Relaxed structures: I4/mcm Ba3SiO5(110) on Pnnm OsP2(001)

1 cell of Ba3SiO5(110) on 2 of OsP2(001), with [1-1-1] along [110]; the film is strained by +4.9% and −0.8% in the plane and −2.0% along its normal. The learned potential PET-MAD placed the film on the substrate, for up to three pairs of terminations. DFT then relaxed up to 6 Å on each side of the interface, with the rest of the substrate held and the rest of the film rigid, and the same atoms of each slab alone.

The interface (24 Ba, 40 O, 32 Os, 64 P and 8 Si atoms), relaxed in r2SCAN+rVV10:
168
Lattice="5.088 5.8946 0 -5.088 5.8946 0 0 0 56" pbc="T T F"
P -3.324 5.108 6.546
P 1.764 5.108 6.546
P -1.767 6.685 6.549
P 3.321 6.685 6.549
Os -2.544 2.951 6.566
Os 2.544 2.951 6.566
P 0.844 2.211 7.863
P -0.841 3.684 7.862
Os -5.082 5.894 7.929
Os 0.006 5.894 7.929
P 0.844 8.106 7.863
P -0.841 9.579 7.862
Os -2.544 2.948 9.395
Os 2.544 2.948 9.395
P -3.363 5.144 9.379
P 1.725 5.144 9.379
P -1.722 6.648 9.379
P 3.366 6.648 9.379
P 0.832 2.211 10.829
P -0.831 3.682 10.827
Os -5.087 5.894 10.812
Os 0.001 5.894 10.812
P 0.832 8.105 10.829
P -0.831 9.576 10.827
Os -2.544 2.947 12.278
Os 2.544 2.947 12.278
P -3.372 5.146 12.278
P 1.716 5.146 12.278
P -1.716 6.643 12.278
P 3.372 6.643 12.278
Os 0 0 13.744
P 0.828 2.199 13.744
P -0.828 3.696 13.744
Os 0 5.895 13.744
P 0.828 8.094 13.744
P -0.828 9.59 13.744
Os -2.544 2.947 15.209
Os 2.544 2.947 15.209
P -3.372 5.146 15.209
P 1.716 5.146 15.209
P -1.716 6.643 15.209
P 3.372 6.643 15.209
Os 0 0 16.675
P 0.828 2.199 16.675
P -0.828 3.696 16.675
Os 0 5.895 16.675
P 0.828 8.094 16.675
P -0.828 9.59 16.675
Os -2.544 2.947 18.14
Os 2.544 2.947 18.14
P -3.372 5.146 18.14
P 1.716 5.146 18.14
P -1.716 6.643 18.14
P 3.372 6.643 18.14
Os 0 0 19.606
P 0.828 2.199 19.606
P -0.828 3.696 19.606
Os 0 5.895 19.606
P 0.828 8.094 19.606
P -0.828 9.59 19.606
Os -2.544 2.947 21.072
Os 2.544 2.947 21.072
P -3.372 5.146 21.072
P 1.716 5.146 21.072
P -1.716 6.643 21.072
P 3.372 6.643 21.072
Os 0 0 22.537
P 0.828 2.199 22.537
P -0.828 3.696 22.537
Os 0 5.895 22.537
P 0.828 8.094 22.537
P -0.828 9.59 22.537
P -3.368 5.139 23.998
P 1.715 5.141 24
P -1.716 6.639 24
P 3.369 6.64 24.01
Os -2.542 8.837 24.018
Os 2.546 8.834 24.003
Os -5.075 5.894 25.429
P 0.83 2.206 25.494
P -0.836 3.682 25.495
Os 0 5.895 25.454
P 0.84 8.096 25.496
P -0.812 9.588 25.451
P -3.42 5.127 26.943
P 1.676 5.122 26.957
P -1.703 6.623 26.956
P 3.371 6.642 26.982
Os -2.526 8.819 26.976
Os 2.544 8.83 26.955
Os 5.009 5.85 28.306
Os -0.014 5.886 28.282
P -0.789 9.629 28.345
P -0.841 3.768 28.49
P 0.948 2.119 28.597
P 0.955 8.029 28.672
O 1.474 2.231 30.177
O 1.569 8.188 30.188
Ba -3.188 5.043 30.43
Ba 1.941 4.819 30.46
Ba -1 1.96 31.013
O -0.862 5.931 31.579
O -0.94 9.841 31.676
O -4.646 6.006 32.844
Ba -2.689 7.888 32.802
Ba 0.835 7.926 32.758
O -2.163 3.924 32.853
O 0.454 3.893 32.851
Si -0.839 4.922 32.859
Si 4.223 4.998 32.912
O 2.916 6.022 32.872
O -0.83 5.935 34.162
O -0.845 9.927 34.241
Ba -0.879 2.028 34.657
O 1.72 2.006 35.303
O 1.648 7.94 35.314
Ba -3.404 4.955 35.356
Ba 1.68 4.978 35.358
Ba -0.857 7.919 36.048
O -0.83 3.959 36.561
O 4.203 5.99 36.564
Ba 0.977 2.01 37.865
O 2.93 3.948 37.864
Si -0.851 4.968 37.865
Si 4.221 4.976 37.865
O -2.175 5.952 37.867
O 0.436 6.002 37.864
Ba 2.391 7.928 37.865
O 0.454 9.884 37.864
O -0.826 3.957 39.167
O 4.2 5.989 39.166
Ba -0.859 7.918 39.68
O 1.687 2.02 40.376
Ba -3.405 4.972 40.379
Ba 1.684 4.972 40.373
O 1.686 7.915 40.376
Ba -0.857 2.024 41.072
O -0.885 5.99 41.588
O -0.83 9.854 41.585
O -2.158 3.948 42.887
O 0.454 3.989 42.887
Si -0.867 4.976 42.889
Si 4.237 4.968 42.889
O -4.652 6.002 42.888
O 2.913 5.952 42.891
Ba -2.697 7.928 42.889
Ba 0.977 7.904 42.888
O -0.888 5.989 44.19
O -0.826 9.852 44.191
Ba -0.859 2.027 44.725
O 1.606 2.026 45.502
Ba -3.403 4.977 45.469
Ba 1.684 4.975 45.474
O 1.766 7.898 45.503
Ba -0.856 7.92 46.036
O -0.859 4.171 46.578
O 4.23 5.769 46.589
Ba 0.872 2.019 48.027
O 2.967 3.766 48.029
Si -0.858 5.06 47.984
O -2.121 6.169 48.027
O 0.404 6.17 48.024
Ba 2.5 7.911 48.027
O 0.403 9.659 48.027
Si -0.858 10.77 47.99
O -0.852 3.922 49.124
O 4.229 6.009 49.134
Ba -0.859 7.917 49.507

The strained slab of I4/mcm Ba3SiO5(110) alone (24 Ba, 40 O and 8 Si atoms), relaxed in r2SCAN+rVV10:
72
Lattice="5.088 5.8946 0 -5.088 5.8946 0 0 0 33.6" pbc="T T F"
O -3.66 7.442 7.272
O 2.035 7.446 7.271
Ba -3.423 5.095 7.44
Ba 1.796 5.097 7.436
Ba -0.812 2.24 7.798
O -0.811 5.358 8.132
O -0.816 10.185 8.275
Ba -2.635 7.919 9.625
Ba 1.006 7.923 9.623
Si -0.811 4.833 9.682
Si 4.271 5.034 9.734
O -2.138 3.876 9.865
O 0.513 3.871 9.865
O -4.58 5.996 9.861
O 2.948 5.997 9.861
O -0.809 6.081 10.737
O -0.818 9.764 10.894
Ba -0.815 1.987 11.525
Ba -3.37 4.969 12.208
Ba 1.739 4.972 12.209
O -3.309 7.823 12.189
O 1.68 7.848 12.188
Ba -0.814 7.896 12.885
O -0.787 3.936 13.397
O 4.246 5.967 13.4
Ba 1.02 1.987 14.701
O 2.973 3.925 14.7
Si -0.808 4.945 14.701
Si 4.264 4.953 14.701
O -2.132 5.929 14.704
O 0.479 5.979 14.701
Ba 2.434 7.905 14.702
O 0.497 9.861 14.7
O -0.783 3.934 16.004
O 4.243 5.966 16.003
Ba -0.816 7.895 16.517
Ba -3.362 4.949 17.216
Ba 1.726 4.949 17.21
O -3.359 7.891 17.213
O 1.729 7.892 17.213
Ba -0.814 2.001 17.909
O -0.842 5.967 18.424
O -0.787 9.83 18.421
O -2.115 3.925 19.724
O 0.497 3.966 19.724
Si -0.824 4.953 19.725
O 2.956 5.929 19.728
O -4.609 5.979 19.725
Ba -2.654 7.905 19.726
Ba 1.02 7.881 19.725
Si -0.808 10.84 19.725
O -0.845 5.966 21.026
O -0.783 9.828 21.028
Ba -0.816 2.003 21.561
O 1.649 2.003 22.339
Ba -3.36 4.954 22.306
Ba 1.727 4.952 22.31
O 1.809 7.875 22.34
Ba -0.814 7.897 22.873
O -0.817 4.148 23.415
O 4.273 5.746 23.426
Si -0.816 5.036 24.821
Si -0.815 10.747 24.827
Ba 0.915 1.996 24.864
O 3.01 3.743 24.866
O -2.078 6.146 24.864
O 0.447 6.147 24.86
Ba 2.543 7.888 24.863
O 0.446 9.636 24.864
O -0.809 3.898 25.96
O 4.272 5.986 25.971
Ba -0.816 7.894 26.343

The interface (24 Ba, 40 O, 32 Os, 64 P and 8 Si atoms), relaxed in r2SCAN+rVV10:
168
Lattice="5.088 5.8946 0 -5.088 5.8946 0 0 0 56" pbc="T T F"
Os -2.544 2.951 6.788
Os 2.544 2.951 6.788
P -3.324 5.108 6.768
P 1.764 5.108 6.768
P -1.767 6.685 6.771
P 3.321 6.685 6.771
P 0.844 2.211 8.086
P -0.841 3.684 8.084
P 0.844 8.106 8.086
P -0.841 9.579 8.084
Os -5.082 5.894 8.151
Os 0.006 5.894 8.151
Os -2.544 2.948 9.617
Os 2.544 2.948 9.617
P -3.363 5.144 9.601
P 1.725 5.144 9.601
P -1.722 6.648 9.601
P 3.366 6.648 9.601
P -0.831 3.682 11.05
Os -5.087 5.894 11.034
Os 0.001 5.894 11.034
P -0.831 9.576 11.05
P 0.832 2.211 11.051
P 0.832 8.105 11.051
Os -2.544 2.947 12.5
Os 2.544 2.947 12.5
P -3.372 5.146 12.5
P 1.716 5.146 12.5
P -1.716 6.643 12.5
P 3.372 6.643 12.5
Os 0 0 13.966
P 0.828 2.199 13.966
P -0.828 3.696 13.966
Os 0 5.895 13.966
P 0.828 8.094 13.966
P -0.828 9.59 13.966
Os -2.544 2.947 15.432
Os 2.544 2.947 15.432
P -3.372 5.146 15.432
P 1.716 5.146 15.432
P -1.716 6.643 15.432
P 3.372 6.643 15.432
Os 0 0 16.897
P 0.828 2.199 16.897
P -0.828 3.696 16.897
Os 0 5.895 16.897
P 0.828 8.094 16.897
P -0.828 9.59 16.897
Os -2.544 2.947 18.363
Os 2.544 2.947 18.363
P -3.372 5.146 18.363
P 1.716 5.146 18.363
P -1.716 6.643 18.363
P 3.372 6.643 18.363
Os 0 0 19.828
P 0.828 2.199 19.828
P -0.828 3.696 19.828
Os 0 5.895 19.828
P 0.828 8.094 19.828
P -0.828 9.59 19.828
Os -2.544 2.947 21.294
Os 2.544 2.947 21.294
P -3.372 5.146 21.294
P 1.716 5.146 21.294
P -1.716 6.643 21.294
P 3.372 6.643 21.294
Os 0 0 22.76
P 0.828 2.199 22.76
P -0.828 3.696 22.76
Os 0 5.895 22.76
P 0.828 8.094 22.76
P -0.828 9.59 22.76
Os 2.545 2.948 24.223
P -3.375 5.144 24.23
P 1.714 5.145 24.231
P -1.719 6.645 24.226
P 3.375 6.644 24.23
Os 2.538 8.842 24.238
P 0.834 2.202 25.7
P -0.808 3.697 25.69
Os -5.085 5.894 25.691
Os -0.008 5.894 25.679
P 0.814 8.099 25.665
P -0.858 9.599 25.716
Os 2.516 2.942 27.149
Os -2.48 2.961 27.163
P 1.676 5.147 27.213
P -3.417 5.178 27.229
P -1.681 6.64 27.217
P 3.436 6.656 27.199
P 0.722 8.104 28.269
Os 0.007 0.081 28.635
Os 0.067 5.967 28.612
P 0.905 2.243 28.748
P -0.812 3.696 28.735
P -0.843 9.557 28.686
O 1.451 2.372 30.443
Ba 1.676 9.761 30.372
O 0.696 5.994 30.626
O 0.087 0.136 30.772
Ba 3.062 4.397 31.423
Si -3.893 7.015 31.539
Ba -0.587 4.013 31.898
O -2.673 6.019 31.938
Si 0.923 7.012 31.932
O 2.401 7.715 31.982
O -0.162 8.217 32.105
O 0.706 1.905 32.881
O 0.814 5.931 33.171
Ba 1.036 10.044 33.713
O 3.531 4.295 34.194
Ba -1.519 7.072 34.258
O -1.494 4.046 34.36
Ba 3.513 7.086 34.405
Ba 1.056 4.116 35.024
O -4.037 6.08 35.557
O 0.996 8.111 35.56
Si 1.031 1.195 36.861
O -0.293 2.179 36.863
Ba -2.229 4.131 36.861
O -0.276 6.069 36.86
O 2.336 6.11 36.86
Si 1.014 7.097 36.861
O -2.771 8.123 36.86
Ba -0.815 10.049 36.861
O -4.033 6.078 38.163
O 0.994 8.11 38.162
Ba 1.022 4.145 38.676
O -1.52 4.141 39.372
O 3.567 4.141 39.372
Ba -1.523 7.093 39.369
Ba 3.564 7.093 39.375
Ba 1.024 10.04 40.068
O 0.997 2.216 40.584
O 1.051 6.08 40.581
Si 1.014 1.203 41.885
Ba 2.859 4.131 41.885
Ba -0.815 4.154 41.885
O -2.752 6.11 41.883
O 4.811 6.069 41.883
Si 1.031 7.089 41.885
O -0.294 8.073 41.887
O 2.317 8.123 41.884
O 0.994 2.216 43.186
O 1.055 6.078 43.187
Ba 1.022 10.039 43.7
O -1.521 4.141 44.396
O 3.568 4.141 44.396
Ba -1.524 7.093 44.399
Ba 3.565 7.093 44.393
Ba 1.02 4.142 45.128
O -4.051 5.94 45.67
O 1.012 8.211 45.801
O -0.318 2.148 46.662
O -2.726 8.063 46.666
Si 1.028 1.228 46.807
O 2.335 6.062 46.839
O -0.3 6.059 46.85
Si 1.017 7.043 46.942
Ba -0.85 10.093 46.95
Ba -2.191 4.182 46.973
O -4.053 6.382 48.274
O 1.019 7.713 48.44
Ba 3.743 7.314 49.098
Ba -1.689 7.367 49.098
O -1.047 3.738 49.282
O 3.111 3.792 49.279
Ba 1.013 4.881 49.307

The strained slab of I4/mcm Ba3SiO5(110) alone (24 Ba, 40 O and 8 Si atoms), relaxed in r2SCAN+rVV10:
72
Lattice="5.088 5.8946 0 -5.088 5.8946 0 0 0 33.6" pbc="T T F"
Ba 1.074 10.045 7.275
O 1.076 2.241 7.642
O 1.076 6.058 7.646
Ba -0.658 4.147 8.768
Ba 2.805 4.152 8.765
O -2.752 5.901 8.773
O 4.902 5.901 8.769
Si -4.013 7.011 8.796
Si 1.072 7.184 8.797
O -0.188 8.295 8.769
O 2.334 8.293 8.773
O 1.073 2.022 10.191
O 1.07 6.282 10.195
Ba 1.073 10.047 10.732
O -1.389 4.136 11.281
O 3.535 4.157 11.28
Ba -1.472 7.101 11.307
Ba 3.617 7.101 11.304
Ba 1.073 4.153 12.056
O -3.986 6.086 12.582
O 1.047 8.117 12.585
O -0.243 2.185 13.889
Ba -2.179 4.137 13.886
O -0.226 6.076 13.885
O 2.386 6.117 13.885
Si -4.007 7.096 13.886
Si 1.065 7.104 13.886
O -2.72 8.13 13.886
Ba -0.765 10.055 13.886
O -3.982 6.084 15.189
O 1.044 8.116 15.187
Ba 1.073 4.151 15.702
O -1.47 4.147 16.398
Ba -1.473 7.099 16.394
Ba 3.615 7.1 16.401
O -1.47 10.042 16.398
Ba 1.075 10.046 17.094
O 1.047 2.223 17.609
O 1.102 6.086 17.606
Ba 2.909 4.137 18.91
Ba -0.765 4.161 18.91
O -2.702 6.117 18.909
O 4.862 6.076 18.909
Si -4.023 7.104 18.91
Si 1.081 7.096 18.91
O -0.243 8.079 18.913
O 2.368 8.13 18.909
O 1.044 2.222 20.211
O 1.106 6.084 20.212
Ba 1.073 10.046 20.726
O -1.47 4.148 21.422
Ba -1.473 7.1 21.424
Ba 3.615 7.099 21.418
O -1.47 10.042 21.422
Ba 1.07 4.149 22.154
O -4.001 5.947 22.696
O 1.062 8.218 22.826
O -0.267 2.154 23.687
O -2.675 8.07 23.692
Si -4.009 7.129 23.832
O -0.25 6.065 23.876
O 2.385 6.069 23.864
Ba -2.14 4.188 23.999
Si 1.067 7.05 23.967
Ba -0.799 10.099 23.975
O -4.003 6.389 25.299
O 1.069 7.719 25.466
Ba 3.794 7.32 26.123
Ba -1.638 7.373 26.124
O -0.997 3.744 26.308
O 3.162 3.799 26.304
Ba 1.064 4.887 26.332

The interface (24 Ba, 40 O, 32 Os, 64 P and 8 Si atoms), relaxed in r2SCAN+rVV10:
168
Lattice="5.088 5.8946 0 -5.088 5.8946 0 0 0 57.6" pbc="T T F"
Os -2.544 2.951 6.972
Os 2.544 2.951 6.972
P -3.324 5.108 6.952
P 1.764 5.108 6.952
P -1.767 6.685 6.955
P 3.321 6.685 6.955
P 0.844 2.211 8.269
P -0.841 3.684 8.268
Os -5.082 5.894 8.335
Os 0.006 5.894 8.335
P 0.844 8.106 8.269
P -0.841 9.579 8.268
Os -2.544 2.948 9.801
Os 2.544 2.948 9.801
P -3.363 5.144 9.785
P 1.725 5.144 9.785
P -1.722 6.648 9.785
P 3.366 6.648 9.785
P 0.832 2.211 11.235
P -0.831 3.682 11.234
Os -5.087 5.894 11.218
Os 0.001 5.894 11.218
P 0.832 8.105 11.235
P -0.831 9.576 11.234
Os -2.544 2.947 12.684
Os 2.544 2.947 12.684
P -3.372 5.146 12.684
P 1.716 5.146 12.684
P -1.716 6.643 12.684
P 3.372 6.643 12.684
Os 0 0 14.15
P 0.828 2.199 14.15
P -0.828 3.696 14.15
Os 0 5.895 14.15
P 0.828 8.094 14.15
P -0.828 9.59 14.15
Os -2.544 2.947 15.615
Os 2.544 2.947 15.615
P -3.372 5.146 15.615
P 1.716 5.146 15.615
P -1.716 6.643 15.615
P 3.372 6.643 15.615
Os 0 0 17.081
P 0.828 2.199 17.081
P -0.828 3.696 17.081
Os 0 5.895 17.081
P 0.828 8.094 17.081
P -0.828 9.59 17.081
Os -2.544 2.947 18.547
Os 2.544 2.947 18.547
P -3.372 5.146 18.547
P 1.716 5.146 18.547
P -1.716 6.643 18.547
P 3.372 6.643 18.547
Os 0 0 20.012
P 0.828 2.199 20.012
P -0.828 3.696 20.012
Os 0 5.895 20.012
P 0.828 8.094 20.012
P -0.828 9.59 20.012
Os -2.544 2.947 21.478
Os 2.544 2.947 21.478
P -3.372 5.146 21.478
P 1.716 5.146 21.478
P -1.716 6.643 21.478
P 3.372 6.643 21.478
Os 0 0 22.943
P 0.828 2.199 22.943
P -0.828 3.696 22.943
Os 0 5.895 22.943
P 0.828 8.094 22.943
P -0.828 9.59 22.943
P -3.379 5.142 24.411
P 1.723 5.139 24.402
P -1.721 6.642 24.407
P 3.376 6.64 24.412
Os -2.542 8.837 24.41
Os 2.544 8.838 24.426
Os 0.01 5.89 25.832
P 0.832 2.198 25.899
P -0.814 3.691 25.864
P 0.833 8.094 25.877
P -0.85 9.576 25.917
Os -0.004 11.782 25.875
Os 2.514 2.93 27.347
P -1.733 6.638 27.349
Os -2.507 2.94 27.384
P -3.414 5.12 27.382
P 1.68 5.137 27.36
P 3.421 6.637 27.406
Os -0.057 5.907 28.673
P 0.793 8.057 28.742
Os 0.006 11.756 28.731
P -0.817 3.771 28.789
P -0.784 9.585 28.898
P 0.865 2.14 29.041
O 1.474 2.25 30.533
Ba 1.655 4.814 31.013
Ba -1.249 7.583 31.365
O 3.884 5.839 31.933
O -0.74 3.848 32.03
Ba 0.703 1.721 33.115
Ba 2.26 8.082 33.093
O 0.2 9.608 33.139
O 2.718 3.767 33.211
Si 4.044 4.783 33.175
O 0.361 5.997 33.189
Si -0.894 4.894 33.257
O -2.227 5.869 33.279
O 4.136 5.769 34.496
O -0.9 3.916 34.584
Ba -0.99 7.82 35
O 1.641 7.88 35.591
O 1.525 1.881 35.663
Ba -3.511 4.885 35.715
Ba 1.587 4.859 35.661
Ba -0.964 1.923 36.387
O -0.992 5.888 36.903
O -0.937 9.752 36.9
O -2.265 3.847 38.203
O 0.347 3.888 38.203
Si -0.974 4.875 38.204
Si 4.13 4.867 38.204
O -4.759 5.901 38.203
O 2.806 5.851 38.206
Ba -2.804 7.827 38.204
Ba 0.87 7.803 38.203
O -0.995 5.888 39.505
O -0.933 9.75 39.506
Ba -0.966 1.922 40.019
O 1.579 1.919 40.715
Ba -3.512 4.87 40.712
Ba 1.576 4.871 40.718
O 1.579 7.813 40.715
Ba -0.964 7.817 41.411
O -0.937 3.857 41.923
O 4.096 5.888 41.926
Ba 0.87 1.908 43.227
O 2.823 3.847 43.226
Si -0.958 4.867 43.227
Si 4.114 4.875 43.227
O -2.282 5.851 43.23
O 0.329 5.901 43.227
Ba 2.284 7.827 43.228
O 0.347 9.783 43.226
O -0.933 3.856 44.53
O 4.093 5.888 44.529
Ba -0.966 7.817 45.043
Ba 1.552 4.927 45.713
O 1.506 7.769 45.741
O 1.632 1.988 45.813
Ba -3.543 4.832 45.777
Ba -1.022 1.951 46.416
O -0.9 5.801 46.965
O -1.013 9.777 47.002
O -2.415 3.793 48.072
O -4.698 5.987 48.149
Si 4.156 4.972 48.232
O 2.894 6.031 48.196
Ba -2.824 7.987 48.223
Si -1.098 4.784 48.25
O 0.152 3.705 48.396
Ba 0.784 7.604 48.465
O -1.347 5.779 49.523
O -0.81 10.008 49.604
Ba -1.004 1.782 50.14
Ba -3.539 4.684 50.466
O 2.036 8.292 50.67

The strained slab of I4/mcm Ba3SiO5(110) alone (24 Ba, 40 O and 8 Si atoms), relaxed in r2SCAN+rVV10:
72
Lattice="5.088 5.8946 0 -5.088 5.8946 0 0 0 33.6" pbc="T T F"
O 1.998 2.345 6.852
Ba 1.499 4.632 7.063
Ba -1.026 7.666 7.447
O -0.86 4.034 7.916
O 3.696 5.721 7.981
Ba 0.755 1.657 9.064
O 0.14 9.576 9.137
Si 3.96 4.74 9.261
Si -0.963 4.911 9.28
O 0.357 5.927 9.342
O -2.229 5.962 9.341
Ba 2.253 7.942 9.29
O 2.661 3.728 9.437
O -1.024 3.825 10.517
O 4.14 5.763 10.543
Ba -1.045 7.796 11.096
Ba 1.526 4.787 11.737
O 1.611 7.836 11.686
O 1.483 1.827 11.755
Ba -3.555 4.875 11.787
Ba -0.985 1.876 12.464
O -1.013 5.841 12.979
O -0.958 9.705 12.976
O -2.286 3.799 14.279
O 0.326 3.841 14.279
Si -0.995 4.827 14.28
Si 4.109 4.819 14.28
O 2.785 5.803 14.283
O -4.78 5.854 14.28
Ba -2.825 7.779 14.281
Ba 0.849 7.756 14.28
O -1.016 5.84 15.582
O -0.954 9.703 15.583
Ba -0.987 1.875 16.096
O 1.558 1.871 16.792
Ba -3.533 4.823 16.789
Ba 1.555 4.824 16.795
O 1.558 7.766 16.792
Ba -0.985 7.77 17.488
O -0.958 3.81 18
O 4.075 5.841 18.003
Ba 0.849 1.861 19.304
O 2.802 3.799 19.303
Si -0.979 4.819 19.304
Si 4.093 4.827 19.304
O -2.303 5.803 19.307
O 0.308 5.854 19.304
Ba 2.263 7.779 19.305
O 0.326 9.735 19.303
O -0.954 3.808 20.607
O 4.072 5.84 20.605
Ba -0.987 7.769 21.12
Ba 1.532 4.88 21.79
O 1.485 7.722 21.817
O 1.611 1.94 21.889
Ba -3.564 4.785 21.853
Ba -1.043 1.903 22.493
O -0.921 5.754 23.042
O -1.034 9.729 23.079
O -2.436 3.745 24.149
O -4.719 5.94 24.225
Si -1.119 4.736 24.327
Si 4.135 4.924 24.309
O 2.873 5.983 24.273
Ba -2.845 7.939 24.3
O 0.131 3.657 24.473
Ba 0.763 7.556 24.542
O -1.368 5.732 25.6
O -0.831 9.96 25.681
Ba -1.025 1.735 26.217
Ba -3.56 4.636 26.542
O 2.015 8.244 26.746
